Relaxed point defects in InAs (P63mc)

Each is one defect in a periodic cell, named by the atoms that it adds and removes. Nearby atoms may have rearranged, and its site needn't be the most stable one. Unless it was free, the lattice is the bulk crystal's, which may come from another functional.

One interstitial Li atom (As48In48Li, charge +1), relaxed in r2SCAN+rVV10:
97
Lattice="0 0 14.1076 12.8726 7.432 0 0 14.864 0" pbc="T T T"
In 2.16 6.21 0.002
In 6.406 6.195 0.003
In 4.291 9.883 0.003
In 6.457 13.628 0.002
In 10.7 13.641 0.003
In 8.565 17.319 0.003
Li 0 0.037 1.484
As 0.008 2.475 2.63
As 4.318 2.497 2.633
As 2.162 6.195 2.637
As 6.45 6.214 2.638
As 10.75 6.209 2.633
As 0.009 9.898 2.633
As 4.288 9.92 2.637
As 8.572 9.928 2.634
As 2.139 13.642 2.629
As 6.442 13.645 2.637
As 10.73 13.624 2.637
As 8.601 17.35 2.638
In 0.006 4.982 3.532
In 4.306 4.966 3.532
In 8.57 4.954 3.532
In 2.148 8.67 3.531
In 6.431 8.687 3.533
In 4.31 12.389 3.53
In 8.576 12.398 3.532
In 6.449 16.118 3.532
In 10.734 16.1 3.531
In 2.195 1.273 3.561
In 10.686 8.705 3.564
In 0.005 12.343 3.563
As 2.136 1.235 6.183
As 4.282 4.947 6.164
As 8.575 4.953 6.164
As 2.134 8.668 6.163
As 6.429 8.669 6.165
As 10.717 8.667 6.186
As 4.277 12.386 6.162
As 8.573 12.379 6.164
As 12.863 12.379 6.163
As 6.424 16.1 6.165
As 10.72 16.1 6.163
As 12.863 19.812 6.186
In 2.143 6.192 7.043
In 6.426 6.192 7.045
In 4.284 9.903 7.043
In 6.433 13.623 7.043
In 10.716 13.624 7.043
In 8.575 17.334 7.045
In 4.288 2.476 7.063
In 10.717 6.187 7.062
In 8.571 9.908 7.064
In 12.865 9.91 7.061
In 2.141 13.62 7.061
In 12.866 17.33 7.063
As 0.009 2.484 9.702
As 4.297 2.484 9.703
As 2.162 6.206 9.681
As 6.442 6.205 9.683
As 10.739 6.204 9.702
As 0.009 9.92 9.703
As 4.3 9.914 9.682
As 8.595 9.915 9.705
As 2.153 13.636 9.702
As 6.452 13.637 9.682
As 10.731 13.637 9.682
As 8.591 17.345 9.683
In 0.006 4.973 10.542
In 8.58 4.958 10.547
In 4.304 12.391 10.545
In 2.148 1.247 10.59
In 4.296 4.964 10.573
In 2.152 8.679 10.573
In 6.439 8.677 10.573
In 10.734 8.678 10.592
In 0.005 12.394 10.587
In 8.587 12.395 10.573
In 6.442 16.109 10.573
In 10.729 16.11 10.573
As 2.113 1.223 13.246
As 4.274 4.943 13.214
As 8.514 4.92 13.191
As 2.135 8.679 13.214
As 6.435 8.662 13.214
As 10.743 8.654 13.247
As 4.345 12.35 13.191
As 8.582 12.374 13.214
As 12.865 12.461 13.189
As 6.418 16.095 13.214
As 10.715 16.109 13.214
As 12.864 19.835 13.241
In 4.277 2.468 14.104
In 8.582 9.898 14.104
In 12.866 10.026 14.053
In 2.232 13.563 14.056
In 12.863 17.343 14.104
In 10.63 20.996 14.063
